Relaxed point defects in MgTa2N3 (P63/mcm)

Each is one defect in a periodic cell, named by the atoms that it adds and removes. Nearby atoms may have rearranged, and its site needn't be the most stable one. Unless it was free, the lattice is the bulk crystal's, which may come from another functional.

One interstitial N atom (Mg16N49Ta32, charge -3), loosely relaxed in r2SCAN:
97
Lattice="10.4149 0 0 5.2074 9.0196 0 0 0 10.4452" pbc="T T T"
Ta 5.231 0.01 0.005
Mg 7.851 1.481 0.001
Mg 5.209 3 0.008
Ta 7.786 4.489 0.025
Ta 12.996 4.529 0.007
Mg 10.416 6.022 0.009
Mg 13.052 7.538 0.004
Ta 0.112 0.001 0.056
N 7.098 9.008 0.624
N 3.456 3.02 1.248
N 6.111 1.493 1.264
N 11.061 1.737 1.341
N 8.637 3.038 1.256
N 6.078 4.486 1.253
N 11.292 4.533 1.257
N 8.664 5.996 1.252
N 13.84 5.971 1.263
N 5.839 7.28 1.34
N 11.317 7.525 1.261
N 13.917 9.017 1.262
N 9.065 9.015 1.393
Ta 1.755 0.001 2.566
Ta 4.385 1.533 2.642
Ta 9.505 1.559 2.639
Ta 6.932 3.005 2.633
Ta 12.116 3.005 2.617
Ta 4.334 4.491 2.627
Ta 9.542 4.525 2.63
Ta 6.909 6.017 2.616
Ta 12.134 6.02 2.628
Ta 9.59 7.492 2.646
Ta 14.713 7.468 2.64
Ta 12.183 9.017 2.635
N 3.495 0.002 3.985
N 8.651 0.004 3.99
N 6.083 1.502 4.009
N 11.272 1.507 3.971
N 3.463 3.023 3.996
N 8.66 3.032 4.003
N 6.085 4.506 3.992
N 11.291 4.514 3.994
N 8.668 5.994 3.997
N 13.871 5.995 3.994
N 6.066 7.516 3.975
N 11.289 7.517 4.01
Ta 0.002 -0.001 5.132
Ta 5.205 0.002 5.217
Mg 2.598 1.501 5.206
Mg 7.807 1.502 5.244
Mg 5.21 3.01 5.237
Mg 10.407 3.013 5.23
Ta 2.604 4.504 5.205
Ta 7.81 4.516 5.227
Mg 5.197 6.006 5.228
Mg 10.414 6.01 5.238
Mg 7.808 7.519 5.205
Mg 13.015 7.517 5.243
N 9.54 1.499 6.441
N 14.747 7.52 6.447
N 6.917 9.017 6.385
N 4.352 1.494 6.462
N 6.946 3.023 6.478
N 12.156 3.032 6.457
N 4.313 4.502 6.472
N 9.525 4.514 6.474
N 6.942 5.994 6.45
N 12.153 5.996 6.47
N 9.561 7.527 6.466
N 12.13 9.018 6.477
Ta 3.445 0.001 7.796
Ta 6.086 1.51 7.837
Ta 11.268 1.509 7.768
Ta 3.474 2.994 7.824
Ta 8.685 2.996 7.832
Ta 6.06 4.503 7.833
Ta 11.266 4.516 7.831
Ta 8.679 6.023 7.823
Ta 13.883 6.02 7.831
Ta 6.063 7.501 7.765
Ta 11.295 7.505 7.837
Ta 13.892 9.018 7.823
N 6.852 9.018 8.877
N 4.347 1.487 9.199
N 9.572 1.478 9.184
N 6.952 3.015 9.208
N 12.146 3.032 9.183
N 4.307 4.497 9.195
N 9.512 4.522 9.197
N 6.939 5.985 9.188
N 12.152 6.007 9.211
N 4.365 7.542 9.181
N 9.557 7.541 9.195
N 12.169 9.018 9.177
Mg 2.635 1.603 10.391
Mg 10.381 3.034 10.411
Mg 5.174 5.988 10.407
Mg 7.854 7.41 10.381

One interstitial N atom (Mg16N49Ta32, charge -2, atomic moments summing to 0.7 μB), loosely relaxed in r2SCAN:
97
Lattice="10.4149 0 0 5.2074 9.0196 0 0 0 10.4452" pbc="T T T"
Ta 0.097 0.002 0.029
Ta 5.23 0.004 0.02
Mg 7.847 1.48 0.005
Mg 5.209 3.002 0.008
Ta 7.793 4.485 0.015
Ta 13.002 4.53 0.011
Mg 10.417 6.019 0.007
Mg 13.049 7.539 0.005
N 7.099 9.015 0.58
N 3.459 3.021 1.248
N 6.108 1.494 1.268
N 8.64 3.041 1.255
N 6.081 4.494 1.255
N 11.291 4.528 1.259
N 8.664 5.998 1.253
N 13.842 5.977 1.263
N 11.313 7.528 1.262
N 13.922 9.018 1.266
N 3.823 0 1.41
N 11.062 1.703 1.361
N 5.85 7.317 1.357
Ta 6.995 9.018 2.546
Ta 4.393 1.534 2.645
Ta 9.5 1.57 2.644
Ta 6.932 3.007 2.629
Ta 12.114 3.006 2.62
Ta 4.334 4.492 2.626
Ta 9.54 4.529 2.627
Ta 6.906 6.016 2.617
Ta 12.133 6.02 2.626
Ta 9.603 7.493 2.648
Ta 14.707 7.457 2.644
Ta 12.186 9.018 2.637
N 3.513 0.001 3.979
N 8.678 0.002 3.988
N 6.084 1.5 4.008
N 11.259 1.492 3.963
N 3.461 3.02 3.991
N 8.657 3.035 4.001
N 6.085 4.506 3.99
N 11.293 4.515 3.99
N 8.665 5.999 3.988
N 13.865 5.988 3.993
N 6.051 7.528 3.967
N 11.292 7.52 4.012
Ta 5.209 0 5.236
Mg 2.599 1.503 5.198
Mg 7.805 1.505 5.239
Mg 5.21 3.008 5.236
Mg 10.406 3.015 5.226
Ta 2.602 4.501 5.214
Ta 7.807 4.515 5.226
Mg 5.196 6.004 5.225
Mg 10.415 6.011 5.236
Mg 7.808 7.517 5.198
Mg 13.013 7.513 5.239
Ta 15.615 9.019 5.187
N 9.535 1.505 6.444
N 6.942 5.992 6.448
N 14.741 7.514 6.449
N 6.924 9.019 6.377
N 4.351 1.494 6.463
N 6.948 3.025 6.479
N 12.154 3.03 6.456
N 4.312 4.502 6.472
N 9.522 4.514 6.473
N 12.153 5.995 6.473
N 9.56 7.525 6.465
N 12.133 9.018 6.478
Ta 3.445 0 7.795
Ta 6.083 1.511 7.839
Ta 11.27 1.513 7.764
Ta 3.474 2.993 7.825
Ta 8.683 2.995 7.833
Ta 6.058 4.503 7.833
Ta 11.267 4.516 7.832
Ta 8.677 6.022 7.82
Ta 13.882 6.018 7.832
Ta 6.064 7.494 7.763
Ta 11.293 7.504 7.839
Ta 13.884 9.018 7.823
N 6.849 9.015 8.865
N 6.95 0 9.182
N 4.349 1.48 9.201
N 9.572 1.477 9.184
N 6.952 3.016 9.209
N 12.146 3.035 9.183
N 4.306 4.501 9.196
N 9.513 4.518 9.197
N 6.937 5.985 9.186
N 12.154 6.006 9.213
N 4.365 7.543 9.18
N 9.558 7.545 9.196
Mg 2.646 1.615 10.382
Mg 10.387 3.028 10.419
Mg 5.179 5.994 10.417
Mg 7.855 7.401 10.377

One interstitial N atom (Mg32N97Ta64, charge -1), relaxed in r2SCAN:
193
Lattice="13.0186 -4.5098 0 2.6037 13.5293 0 7.8112 4.5098 10.4452" pbc="T T T"
Ta 15.622 9.018 0.233
N 13.987 -2.835 1.16
N 11.251 -1.45 1.229
N 3.533 0.001 1.23
N 8.693 0.007 1.243
N 13.919 0.023 1.245
N 6.073 1.49 1.244
N 11.268 1.493 1.243
N 3.478 3.047 1.242
N 8.667 3.026 1.245
N 13.873 3.02 1.241
N 6.099 4.51 1.245
N 11.294 4.504 1.244
N 3.471 6.002 1.246
N 8.665 5.992 1.245
N 13.853 5.96 1.23
N 6.072 7.521 1.246
N 11.242 7.53 1.242
N 3.503 8.994 1.245
N 8.687 9.014 1.246
N 13.686 9.018 1.16
N 6.08 10.481 1.245
N 11.245 10.505 1.245
N 3.571 11.852 1.156
N 8.672 12.043 1.241
N 15.622 9.018 2.243
Ta 14.761 -1.494 2.599
Ta 6.957 0.005 2.611
Ta 12.16 0.024 2.608
Ta 4.355 1.527 2.608
Ta 9.536 1.52 2.61
Ta 14.752 1.518 2.608
Ta 6.943 3 2.613
Ta 12.138 2.996 2.611
Ta 4.361 4.517 2.612
Ta 9.552 4.506 2.613
Ta 14.763 4.487 2.608
Ta 6.939 6.019 2.613
Ta 12.12 6.01 2.608
Ta 14.675 7.383 2.586
Ta 4.34 7.496 2.612
Ta 9.528 7.501 2.612
Ta 6.959 9.009 2.612
Ta 12.138 9.018 2.599
Ta 4.345 10.512 2.598
Ta 9.534 10.531 2.608
Ta 14.678 10.654 2.585
Ta 6.957 12.006 2.608
Ta 12.124 12.029 2.608
Ta 4.493 13.53 2.586
N 8.694 0.008 3.977
N 13.912 0.009 3.972
N 6.072 1.49 3.979
N 11.267 1.493 3.977
N 16.484 1.488 3.979
N 3.469 3.033 3.976
N 8.665 3.029 3.98
N 13.872 3.019 3.978
N 6.104 4.509 3.984
N 11.294 4.505 3.979
N 16.514 4.499 3.974
N 8.663 5.987 3.984
N 13.851 5.957 3.997
N 6.07 7.524 3.98
N 11.26 7.53 3.976
N 16.5 7.498 3.997
N 8.694 9.016 3.979
N 13.865 9.016 3.995
N 6.071 10.496 3.974
N 11.261 10.504 3.972
N 16.502 10.538 3.995
N 8.674 12.043 3.978
N 13.854 12.081 3.995
N 6.139 13.531 3.997
Ta 15.626 0 5.223
Mg 7.81 1.51 5.226
Mg 13.02 1.501 5.218
Mg 5.21 3.01 5.228
Mg 10.407 3.009 5.226
Mg 15.623 3.004 5.22
Ta 13.009 4.499 5.237
Mg 5.21 6.011 5.229
Mg 10.409 6.012 5.228
Mg 15.627 6.006 5.223
Mg 7.81 7.511 5.229
Mg 13.009 7.516 5.223
Mg 18.228 7.508 5.223
Ta 5.209 9.014 5.22
Ta 10.411 9.015 5.223
Ta 15.623 9.017 5.191
Mg 7.811 10.52 5.22
Mg 13.012 10.521 5.22
Mg 18.229 10.53 5.223
Mg 10.414 12.023 5.218
Mg 15.626 12.029 5.22
Ta 7.823 13.531 5.237
Ta 13.011 13.54 5.239
Ta 7.809 4.511 5.257
N 17.338 0.001 6.468
N 9.55 1.496 6.468
N 14.762 1.488 6.464
N 6.948 3.016 6.481
N 12.156 3.013 6.47
N 17.367 3.025 6.469
N 9.535 4.509 6.481
N 14.736 4.507 6.467
N 6.948 6.002 6.482
N 12.158 5.997 6.469
N 17.371 5.989 6.473
N 9.555 7.533 6.468
N 14.766 7.536 6.462
N 6.921 9.02 6.469
N 12.126 9.021 6.47
N 17.334 9.018 6.462
N 9.555 10.507 6.464
N 14.765 10.502 6.46
N 19.97 10.507 6.469
N 6.953 12.04 6.467
N 12.157 12.038 6.462
N 17.368 12.047 6.47
N 9.537 13.527 6.47
N 14.739 13.528 6.462
Ta 19.089 -0.001 7.848
Ta 11.291 1.509 7.825
Ta 16.489 1.514 7.826
Ta 8.68 3.001 7.849
Ta 13.893 2.992 7.831
Ta 19.1 2.992 7.838
Ta 11.264 4.508 7.835
Ta 16.475 4.51 7.831
Ta 8.68 6.016 7.848
Ta 13.894 6.027 7.827
Ta 19.099 6.025 7.831
Ta 11.29 7.509 7.828
Ta 16.494 7.506 7.83
Ta 8.668 9.025 7.826
Ta 13.874 9.019 7.826
Ta 19.076 9.018 7.827
Ta 11.289 10.536 7.828
Ta 16.494 10.532 7.826
Ta 8.686 12.012 7.831
Ta 13.894 12.01 7.825
Ta 19.094 12.015 7.828
Ta 11.271 13.524 7.825
Ta 16.474 13.529 7.828
Ta 8.688 15.047 7.835
N 14.758 1.485 9.193
N 19.983 1.464 9.209
N 12.168 3.02 9.191
N 17.358 3.029 9.193
N 9.5 4.51 9.209
N 14.741 4.511 9.193
N 19.941 4.52 9.193
N 12.17 6 9.192
N 17.363 6.003 9.195
N 14.764 7.534 9.193
N 19.966 7.528 9.193
N 9.569 7.558 9.174
N 12.134 9.024 9.189
N 17.336 9.019 9.193
N 9.559 10.51 9.193
N 14.765 10.503 9.192
N 19.962 10.499 9.192
N 12.164 12.039 9.189
N 17.36 12.041 9.189
N 9.525 13.52 9.191
N 14.735 13.523 9.189
N 19.913 13.53 9.174
N 12.175 14.988 9.176
N 9.568 16.576 9.209
Mg 18.206 1.505 10.404
Mg 15.618 3.004 10.442
Mg 20.837 3.023 10.404
Ta 13.027 4.51 10.43
Ta 18.22 4.518 10.431
Mg 10.428 6.029 10.403
Mg 15.621 6.018 10.443
Mg 20.832 6.015 10.442
Mg 13.021 7.521 10.441
Mg 18.221 7.518 10.443
Ta 10.422 9.029 10.441
Ta 15.621 9.02 10.442
Ta 20.823 9.011 10.43
Mg 13.022 10.522 10.441
Mg 18.219 10.522 10.44
Mg 10.418 12.022 10.441
Mg 15.619 12.022 10.441
Mg 20.807 12.022 10.403
Ta 13.024 13.517 10.442
Ta 18.212 13.527 10.441
Mg 10.422 15.013 10.403
Mg 15.622 15.027 10.441
Mg 13.03 16.519 10.403
